Relaxed structures from a DFT study of Ge on Ga's site at the threading mixed (a+c) dislocation in GaN (P63mc)

They can include metastable forms and reference structures, such as a clean host or a free molecule. Learned potentials proposed many of the starting structures, and made any amorphous part.

The defect in the dipole's cell (Ga335GeN336, charge +1), relaxed in r2SCAN:
672
Lattice="19.2073 -19.3712 2.4399 18.9034 19.3712 -3.2153 0 0 10.3674" pbc="T T T"
N 16.955 11.996 -1.865
N 20.171 11.986 -1.754
N 23.335 11.997 -1.789
N 15.479 14.844 -1.813
N 18.728 14.767 -1.659
Ga 13.674 10.169 -1.552
N 21.921 14.761 -1.634
Ga 28.044 7.448 -1.507
Ga 26.458 10.166 -1.367
N 20.63 17.535 -1.432
N 17.454 17.57 -1.445
Ga 16.883 10.123 -1.272
Ga 15.333 12.952 -1.318
Ga 24.92 7.423 -1.191
Ga 23.32 10.172 -1.176
Ga 24.945 12.922 -1.179
Ga 26.621 4.715 -1.123
Ga 18.537 7.348 -1.132
Ga 21.756 7.368 -1.083
Ga 20.092 10.147 -1.148
Ga 18.565 12.906 -1.124
Ga 21.774 12.916 -1.079
Ga 17.15 15.702 -1.002
Ga 20.332 4.605 -0.906
Ga 23.512 4.64 -0.93
Ga 20.357 15.677 -0.937
Ga 28.591 2.089 -0.791
Ga 25.462 1.908 -0.689
Ga 19.083 18.454 -0.715
Ga 35.336 0.977 -0.632
Ga 32.204 1.266 -0.618
Ga 19.142 1.818 -0.621
Ga 22.304 1.859 -0.626
Ga 30.314 -0.507 -0.486
N 32.563 4.783 -0.378
Ga 21.062 -0.931 -0.292
Ga 24.223 -0.893 -0.316
Ga 27.363 -0.811 -0.33
N 7.081 4.641 -0.28
Ga 12.851 0.535 -0.125
Ga 34.169 3.787 -0.119
N 10.357 4.575 -0.11
N 8.863 7.397 -0.062
Ga 26.216 -3.634 0.027
Ga 9.883 0.84 0.032
Ga 3.568 0.921 0.05
Ga 6.733 0.913 0.039
N 31.311 -4.39 0.119
N 10.525 10.208 0.099
Ga 29.49 -3.551 0.246
N 12.121 7.324 0.221
Ga 16.793 -3.802 0.316
Ga 5.444 3.697 0.263
Ga 8.655 3.664 0.332
N 29.551 4.798 0.266
N 13.723 4.406 0.407
N 27.977 7.471 0.432
N 13.724 10.181 0.421
Ga 7.21 6.47 0.454
Ga 11.928 3.573 0.56
Ga 10.427 6.413 0.641
N 15.329 7.285 0.592
N 26.401 10.183 0.575
N 15.375 12.968 0.649
Ga 31.271 -6.286 0.725
N 12.201 -4.773 0.723
Ga 31.189 4.077 0.711
N 16.919 10.123 0.692
Ga 15.398 -6.588 0.831
N 26.591 4.691 0.818
N 18.564 7.332 0.828
N 24.889 7.419 0.751
N 20.119 10.131 0.8
N 23.272 10.163 0.764
N 18.574 12.914 0.835
N 24.892 12.943 0.768
N 10.639 -7.437 0.882
N 17.127 4.505 0.928
Ga 29.607 6.604 0.882
N 21.758 7.381 0.863
Ga 12.08 9.206 0.867
N 21.749 12.926 0.872
N 33.482 -1.654 0.996
N 23.521 4.625 1.02
Ga 13.669 6.287 1.019
N 17.133 15.725 0.959
N 20.324 15.702 1.019
N 20.361 4.585 1.053
Ga 28.02 9.273 1.061
Ga 13.69 12.059 1.071
N 7.547 -7.387 1.238
Ga 13.845 -4.065 1.183
Ga 33.123 -3.533 1.241
N 28.646 2.008 1.159
Ga 15.271 9.175 1.19
N 19.043 18.493 1.239
Ga 12.276 -6.585 1.332
N 9.223 -4.667 1.266
N 35.357 1.029 1.327
N 32.235 1.344 1.321
N 19.171 1.781 1.339
N 22.335 1.834 1.33
N 25.496 1.874 1.27
Ga 26.506 6.531 1.316
Ga 24.881 9.249 1.342
N 30.295 -0.528 1.439
N 16.013 1.637 1.353
Ga 28.195 3.836 1.407
Ga 16.943 6.396 1.405
Ga 18.503 9.199 1.404
Ga 21.714 9.225 1.449
Ga 16.927 11.984 1.351
Ga 23.34 11.995 1.443
Ga 15.446 14.802 1.398
Ga 10.693 -9.24 1.497
N 6.157 -4.609 1.496
Ga 20.184 6.448 1.549
Ga 23.373 6.477 1.522
Ga 20.154 11.981 1.469
N 11.202 -1.986 1.563
N 24.248 -0.926 1.638
N 27.379 -0.855 1.619
Ga 15.597 3.508 1.583
Ga 18.7 14.749 1.564
Ga 21.902 14.754 1.595
N 8.058 -1.851 1.683
N 14.766 -1.366 1.705
N 17.907 -1.059 1.724
N 21.086 -0.967 1.665
Ga 35.141 -0.854 1.739
Ga 18.805 3.649 1.746
Ga 25.139 3.729 1.686
Ga 9.167 -6.503 1.779
Ga 10.831 -3.824 1.847
N 4.895 -1.833 1.759
N 12.834 0.567 1.805
Ga 21.996 3.693 1.773
N 34.141 3.869 1.815
Ga 17.429 17.537 1.779
Ga 20.601 17.517 1.795
N 23.037 -3.714 1.947
Ga 32.114 -0.578 1.881
N 19.876 -3.752 2.021
N 26.246 -3.674 1.989
N 3.594 0.942 2.005
N 6.758 0.939 1.994
N 9.899 0.882 1.984
Ga 27.159 1.031 1.991
Ga 30.358 1.474 2.027
N 23.07 -14.725 2.122
Ga 7.768 -3.706 2.134
Ga 17.671 0.827 2.105
Ga 20.808 0.906 2.081
Ga 23.973 0.946 2.05
Ga 33.849 2.016 2.125
N 19.9 -14.72 2.19
N 21.625 -6.488 2.19
N 24.819 -6.46 2.173
N 29.517 -3.56 2.194
Ga 14.655 0.574 2.25
N 5.471 3.72 2.22
N 21.63 -11.98 2.269
N 24.829 -11.968 2.252
N 23.27 -9.225 2.261
N 26.489 -9.197 2.321
N 28.06 -6.398 2.325
N 16.772 -3.884 2.253
Ga 4.631 -3.687 2.256
N 8.688 3.699 2.295
N 16.782 -14.654 2.383
N 18.474 -11.968 2.431
N 20.093 -9.247 2.359
N 18.474 -6.539 2.372
Ga 19.559 -1.887 2.441
Ga 22.721 -1.843 2.387
Ga 25.887 -1.793 2.384
Ga 29.054 -1.666 2.361
Ga 12.882 -1.405 2.406
Ga 9.708 -1.003 2.385
N 7.234 6.489 2.414
Ga 19.607 -18.449 2.522
Ga 16.394 -2.038 2.533
Ga 3.347 -0.921 2.488
Ga 6.522 -0.929 2.451
N 11.964 3.597 2.519
N 31.063 3.76 2.527
N 16.935 -9.256 2.617
N 10.466 6.431 2.608
Ga 21.476 -15.682 2.722
N 31.342 -6.291 2.703
Ga 21.495 -4.625 2.691
Ga 24.673 -4.585 2.67
Ga 11.566 1.698 2.716
Ga 2.045 1.849 2.731
Ga 8.386 1.818 2.726
Ga 5.213 1.852 2.71
Ga 18.337 -15.674 2.836
N 15.332 -11.936 2.751
Ga 23.239 -7.372 2.845
N 15.338 -6.56 2.769
Ga 27.932 -4.496 2.799
N 29.541 6.539 2.821
N 12.12 9.199 2.84
Ga 20.062 -12.918 2.94
Ga 23.223 -12.907 2.852
Ga 21.697 -10.153 2.937
Ga 24.875 -10.125 2.912
Ga 26.444 -7.326 2.902
Ga 18.39 -4.686 2.858
Ga 7.101 4.615 2.942
Ga 32.671 4.684 2.869
Ga 28.085 -10.112 3.037
N 13.783 -9.24 3.009
Ga 20.089 -7.411 2.95
N 13.725 -3.78 3
N 13.736 6.298 2.998
N 27.964 9.242 3.002
N 13.718 12.068 3.045
Ga 18.552 -10.162 3.117
Ga 29.678 -7.271 3.139
Ga 10.361 4.532 3.102
Ga 16.938 -12.883 3.176
N 12.2 -11.894 3.199
Ga 16.968 -7.44 3.233
N 33.115 -3.531 3.197
Ga 8.85 7.381 3.154
N 15.31 9.173 3.163
N 12.211 -6.528 3.271
Ga 15.318 -4.722 3.326
N 28.094 3.744 3.346
N 26.444 6.489 3.26
N 24.844 9.233 3.294
Ga 10.489 10.197 3.311
N 16.954 11.994 3.318
Ga 15.412 -10.143 3.445
N 10.632 -9.207 3.438
Ga 31.356 -4.42 3.354
N 16.978 6.381 3.371
Ga 12.078 7.3 3.43
N 18.529 9.197 3.372
N 21.709 9.215 3.405
N 20.169 11.977 3.434
N 23.335 11.986 3.4
N 15.479 14.843 3.371
N 15.538 3.521 3.522
Ga 29.699 4.743 3.511
N 20.182 6.431 3.513
N 23.331 6.452 3.479
N 18.728 14.764 3.527
N 21.921 14.759 3.55
Ga 13.83 -12.802 3.594
N 25.067 3.681 3.633
Ga 13.754 4.415 3.641
Ga 13.675 10.168 3.632
Ga 13.839 -7.445 3.668
N 9.102 -6.464 3.722
N 35.108 -0.814 3.691
N 18.768 3.623 3.705
N 21.945 3.655 3.727
Ga 28.044 7.447 3.676
N 17.454 17.569 3.739
N 10.734 -3.74 3.783
N 32.083 -0.564 3.817
Ga 15.29 7.29 3.802
Ga 26.453 10.164 3.81
N 20.63 17.533 3.752
Ga 12.265 -10.107 3.867
Ga 16.887 10.122 3.906
Ga 15.333 12.951 3.865
Ga 12.35 -4.728 3.969
N 20.755 0.86 4.035
N 23.908 0.895 4.006
N 27.087 0.975 3.951
N 30.29 1.36 3.966
Ga 18.54 7.347 4.041
Ga 24.917 7.421 3.982
Ga 20.115 10.131 4.016
Ga 23.296 10.155 3.988
Ga 24.942 12.916 3.998
Ga 10.709 -7.416 4.126
N 7.699 -3.662 4.08
N 17.624 0.788 4.055
N 33.841 2.095 4.074
Ga 17.079 4.551 4.14
Ga 26.62 4.714 4.059
Ga 21.755 7.389 4.078
Ga 18.567 12.9 4.053
Ga 21.773 12.912 4.093
N 4.579 -3.655 4.207
Ga 33.464 -1.723 4.217
N 14.618 0.547 4.183
Ga 23.51 4.64 4.247
Ga 17.151 15.7 4.181
Ga 20.357 15.675 4.245
N 22.669 -1.893 4.341
N 25.836 -1.848 4.338
N 28.977 -1.757 4.315
N 12.826 -1.329 4.342
N 9.647 -0.953 4.345
Ga 20.334 4.607 4.271
N 19.508 -1.94 4.395
N 3.297 -0.883 4.442
N 6.463 -0.885 4.407
Ga 28.591 2.088 4.393
N 19.63 -18.421 4.478
Ga 7.579 -7.385 4.477
Ga 9.255 -4.69 4.51
N 16.391 -2.115 4.484
Ga 25.461 1.908 4.494
Ga 19.083 18.453 4.468
N 21.445 -4.664 4.643
N 24.646 -4.619 4.629
Ga 35.336 0.978 4.552
Ga 32.204 1.267 4.566
Ga 15.989 1.707 4.576
Ga 19.143 1.818 4.562
Ga 22.303 1.859 4.556
N 21.494 -15.66 4.676
Ga 6.153 -4.62 4.732
Ga 30.314 -0.507 4.698
N 11.503 1.782 4.674
N 1.997 1.888 4.684
N 5.169 1.89 4.665
N 8.347 1.865 4.682
N 18.342 -15.642 4.785
N 23.233 -12.891 4.806
N 23.221 -7.387 4.799
N 18.314 -4.742 4.803
N 27.923 -4.546 4.77
Ga 11.151 -2.072 4.796
N 32.563 4.784 4.806
N 20.055 -12.901 4.89
N 21.683 -10.151 4.888
N 24.882 -10.122 4.87
N 20.045 -7.43 4.898
N 26.45 -7.342 4.865
Ga 8.027 -1.882 4.91
Ga 14.737 -1.286 4.943
Ga 17.886 -1.001 4.946
Ga 21.062 -0.932 4.892
Ga 24.223 -0.894 4.867
Ga 27.364 -0.811 4.854
N 7.082 4.641 4.904
N 28.111 -10.112 5.003
Ga 4.867 -1.85 4.987
N 16.908 -12.86 5.118
N 18.516 -10.161 5.062
N 29.717 -7.288 5.113
Ga 12.851 0.536 5.059
Ga 34.168 3.788 5.065
N 10.357 4.575 5.074
N 8.864 7.397 5.122
Ga 18.093 -17.504 5.24
N 16.899 -7.471 5.176
Ga 23.013 -3.681 5.174
Ga 26.216 -3.634 5.211
Ga 9.883 0.841 5.216
Ga 3.568 0.922 5.233
Ga 6.733 0.914 5.223
N 15.201 -4.813 5.264
N 31.312 -4.39 5.303
Ga 19.863 -3.714 5.254
N 10.527 10.208 5.283
Ga 19.953 -14.755 5.424
Ga 23.106 -14.75 5.351
N 15.355 -10.16 5.387
Ga 21.624 -6.464 5.422
Ga 24.802 -6.433 5.399
Ga 29.49 -3.552 5.43
Ga 5.444 3.697 5.446
N 12.122 7.324 5.405
N 13.76 -12.843 5.534
Ga 21.661 -11.99 5.502
Ga 24.839 -11.977 5.478
Ga 23.276 -9.216 5.491
Ga 26.475 -9.191 5.543
Ga 28.023 -6.378 5.544
Ga 16.793 -3.802 5.5
Ga 8.655 3.665 5.516
N 29.549 4.8 5.45
Ga 16.857 -14.706 5.623
Ga 20.12 -9.239 5.595
N 13.763 -7.48 5.608
Ga 18.496 -6.512 5.612
N 13.724 4.407 5.591
Ga 7.211 6.47 5.638
N 27.975 7.473 5.616
N 13.728 10.182 5.605
Ga 18.526 -11.986 5.67
Ga 11.928 3.573 5.744
N 12.199 -10.137 5.807
Ga 10.428 6.413 5.825
N 15.331 7.286 5.776
N 26.387 10.184 5.757
N 15.378 12.967 5.833
Ga 16.984 -9.267 5.859
Ga 31.272 -6.286 5.909
N 12.2 -4.774 5.907
Ga 31.187 4.079 5.895
N 24.888 7.42 5.93
N 16.933 10.123 5.875
N 24.886 12.932 5.949
Ga 15.4 -11.972 5.992
Ga 15.398 -6.589 6.014
N 26.59 4.691 6.001
N 18.565 7.332 6.007
N 20.17 10.103 6.016
N 23.226 10.134 5.98
N 18.58 12.902 6.015
N 21.75 12.926 6.049
N 10.639 -7.438 6.066
N 17.129 4.507 6.111
Ga 29.607 6.605 6.066
N 21.754 7.441 6.072
Ga 12.082 9.206 6.05
N 17.135 15.721 6.142
N 33.482 -1.654 6.18
N 20.369 4.599 6.233
N 23.515 4.634 6.2
Ga 13.67 6.288 6.203
Ga 28.016 9.275 6.243
N 20.324 15.701 6.202
Ga 13.843 -9.27 6.253
N 28.645 2.009 6.343
Ga 13.691 12.06 6.255
Ga 12.272 -11.934 6.442
N 7.548 -7.389 6.42
N 9.223 -4.668 6.45
Ga 13.845 -4.066 6.366
Ga 33.123 -3.533 6.425
Ga 15.274 9.175 6.373
N 19.043 18.492 6.422
Ga 12.276 -6.585 6.515
N 35.357 1.029 6.511
N 32.235 1.344 6.505
N 16.013 1.638 6.537
N 19.173 1.787 6.521
N 22.335 1.838 6.514
N 25.495 1.877 6.453
Ga 26.509 6.53 6.5
Ga 24.893 9.237 6.536
Ga 16.928 11.984 6.537
N 30.294 -0.528 6.622
Ga 28.195 3.836 6.591
Ga 16.94 6.395 6.589
Ga 18.492 9.184 6.598
Ge 21.716 9.226 6.641
Ga 23.335 12.013 6.637
Ga 15.446 14.801 6.582
Ga 10.692 -9.241 6.681
N 6.157 -4.611 6.681
N 11.202 -1.987 6.747
Ga 20.164 6.447 6.743
Ga 23.392 6.475 6.716
Ga 20.162 12 6.665
Ga 18.701 14.748 6.747
N 21.086 -0.965 6.849
N 24.248 -0.925 6.822
N 27.378 -0.854 6.803
Ga 15.597 3.509 6.766
Ga 21.902 14.758 6.78
N 8.058 -1.852 6.867
N 4.895 -1.834 6.943
N 14.767 -1.365 6.889
N 17.908 -1.056 6.908
Ga 35.142 -0.854 6.922
Ga 18.808 3.653 6.928
Ga 25.139 3.731 6.87
Ga 9.166 -6.504 6.962
Ga 10.831 -3.824 7.031
N 12.834 0.567 6.988
Ga 21.997 3.695 6.959
N 34.141 3.869 6.998
Ga 17.43 17.536 6.963
Ga 20.601 17.517 6.979
N 23.037 -3.713 7.131
Ga 32.114 -0.578 7.065
N 18.045 -17.456 7.194
N 19.877 -3.751 7.205
N 26.247 -3.674 7.173
N 3.594 0.942 7.188
N 6.758 0.939 7.177
N 9.899 0.881 7.167
Ga 23.973 0.947 7.234
Ga 27.159 1.032 7.175
Ga 30.358 1.475 7.21
N 23.07 -14.724 7.306
Ga 7.768 -3.708 7.317
Ga 17.672 0.83 7.288
Ga 20.809 0.908 7.265
Ga 33.849 2.016 7.309
N 19.9 -14.72 7.373
N 24.829 -11.968 7.436
N 23.271 -9.225 7.445
N 21.625 -6.488 7.373
N 24.82 -6.459 7.357
N 16.772 -3.883 7.437
Ga 4.63 -3.689 7.438
N 29.517 -3.56 7.378
Ga 14.656 0.575 7.433
N 5.471 3.72 7.404
N 21.63 -11.98 7.453
N 20.093 -9.247 7.542
N 26.49 -9.197 7.505
N 28.061 -6.398 7.509
Ga 29.054 -1.665 7.544
N 8.688 3.699 7.478
N 16.781 -14.654 7.567
N 18.473 -11.967 7.614
N 18.473 -6.539 7.555
Ga 19.559 -1.886 7.624
Ga 22.721 -1.843 7.571
Ga 25.887 -1.792 7.567
Ga 12.882 -1.405 7.59
Ga 9.708 -1.004 7.569
Ga 6.522 -0.929 7.634
N 7.234 6.489 7.598
Ga 19.607 -18.448 7.706
Ga 16.395 -2.036 7.716
Ga 3.347 -0.922 7.671
N 11.965 3.597 7.703
N 31.063 3.76 7.71
N 16.934 -9.256 7.801
N 10.466 6.431 7.792
Ga 21.476 -15.682 7.906
N 15.331 -11.935 7.934
N 31.343 -6.291 7.887
Ga 21.495 -4.624 7.874
Ga 24.673 -4.585 7.853
Ga 11.566 1.698 7.9
Ga 2.045 1.848 7.914
Ga 8.386 1.818 7.909
Ga 5.213 1.852 7.894
Ga 18.336 -15.674 8.019
Ga 23.223 -12.906 8.036
Ga 23.239 -7.371 8.028
N 15.337 -6.56 7.953
Ga 18.39 -4.685 8.041
Ga 27.932 -4.495 7.983
N 29.541 6.54 8.004
N 12.119 9.199 8.023
Ga 20.062 -12.917 8.124
Ga 21.697 -10.153 8.121
Ga 24.876 -10.125 8.095
Ga 20.089 -7.411 8.134
Ga 26.444 -7.326 8.085
Ga 7.101 4.615 8.125
Ga 32.671 4.684 8.053
Ga 28.085 -10.112 8.221
N 13.781 -9.239 8.193
N 13.725 -3.78 8.183
N 13.736 6.299 8.181
N 27.964 9.244 8.183
N 13.718 12.069 8.229
Ga 18.552 -10.162 8.301
Ga 29.679 -7.271 8.323
Ga 10.36 4.532 8.286
Ga 8.85 7.381 8.338
N 15.309 9.174 8.344
Ga 16.938 -12.883 8.36
N 12.198 -11.893 8.383
Ga 16.968 -7.44 8.417
N 33.116 -3.532 8.38
N 26.443 6.49 8.443
N 12.21 -6.528 8.455
Ga 15.318 -4.721 8.51
Ga 31.356 -4.42 8.538
N 28.094 3.745 8.529
N 21.711 9.222 8.53
N 24.848 9.233 8.474
Ga 10.488 10.197 8.495
Ga 15.411 -10.143 8.629
N 10.627 -9.206 8.623
N 16.978 6.382 8.555
Ga 12.077 7.3 8.614
N 18.525 9.196 8.55
N 15.538 3.522 8.705
Ga 29.699 4.744 8.695
N 20.177 6.433 8.693
N 23.337 6.454 8.657
Ga 13.829 -12.802 8.778
N 25.067 3.682 8.815
Ga 13.754 4.415 8.825
Ga 13.839 -7.445 8.852
N 9.099 -6.466 8.906
N 35.108 -0.816 8.874
N 18.767 3.625 8.886
N 21.946 3.659 8.912
N 10.733 -3.741 8.966
N 32.083 -0.564 9.001
Ga 15.289 7.29 8.987
Ga 12.263 -10.106 9.051
N 27.087 0.975 9.135
N 30.29 1.36 9.149
Ga 12.35 -4.728 9.152
N 17.624 0.789 9.238
N 20.755 0.861 9.218
N 23.908 0.896 9.19
Ga 10.708 -7.415 9.31
N 7.697 -3.665 9.263
N 33.842 2.094 9.257
Ga 17.078 4.552 9.324
N 4.579 -3.656 9.389
Ga 33.464 -1.724 9.4
N 14.618 0.547 9.367
N 22.669 -1.892 9.525
N 25.836 -1.848 9.522
N 28.977 -1.756 9.498
N 12.826 -1.329 9.526
N 9.646 -0.954 9.528
N 19.508 -1.939 9.579
N 3.297 -0.884 9.625
N 6.463 -0.886 9.59
N 19.63 -18.421 9.662
Ga 7.579 -7.384 9.664
Ga 9.255 -4.691 9.693
N 16.392 -2.115 9.667
N 21.445 -4.664 9.826
N 24.646 -4.619 9.813
Ga 15.989 1.707 9.76
N 5.169 1.89 9.849
N 21.494 -15.66 9.859
Ga 6.152 -4.621 9.916
N 11.502 1.782 9.857
N 1.997 1.887 9.868
N 8.347 1.865 9.866
N 18.342 -15.642 9.969
N 23.233 -12.891 9.99
N 23.221 -7.387 9.983
N 26.45 -7.342 10.049
N 18.314 -4.741 9.986
N 27.923 -4.546 9.953
Ga 11.15 -2.073 9.98
N 20.055 -12.901 10.073
N 21.683 -10.15 10.072
N 24.882 -10.122 10.053
N 20.045 -7.429 10.081
Ga 8.027 -1.883 10.093
Ga 14.737 -1.286 10.126
Ga 17.886 -1 10.129
N 18.516 -10.161 10.245
N 28.111 -10.112 10.187
Ga 4.868 -1.85 10.171
N 16.908 -12.86 10.301
N 29.717 -7.287 10.297
Ga 18.093 -17.505 10.424
N 16.899 -7.47 10.36
N 15.201 -4.812 10.448
Ga 19.864 -3.714 10.438
Ga 23.013 -3.681 10.358
Ga 23.106 -14.751 10.535
Ga 19.953 -14.755 10.608
N 15.355 -10.16 10.57
Ga 21.624 -6.463 10.605
Ga 24.802 -6.432 10.583
N 13.76 -12.843 10.718
Ga 21.661 -11.99 10.686
Ga 24.839 -11.977 10.662
Ga 23.276 -9.215 10.675
Ga 26.474 -9.191 10.727
Ga 28.023 -6.377 10.728
Ga 16.857 -14.706 10.807
Ga 20.12 -9.239 10.779
N 13.763 -7.479 10.792
Ga 18.496 -6.512 10.796
Ga 18.526 -11.986 10.853
N 12.199 -10.136 10.991
Ga 16.984 -9.267 11.043
Ga 15.4 -11.972 11.176
Ga 13.843 -9.27 11.436
Ga 12.272 -11.933 11.626
N 18.045 -17.457 12.377
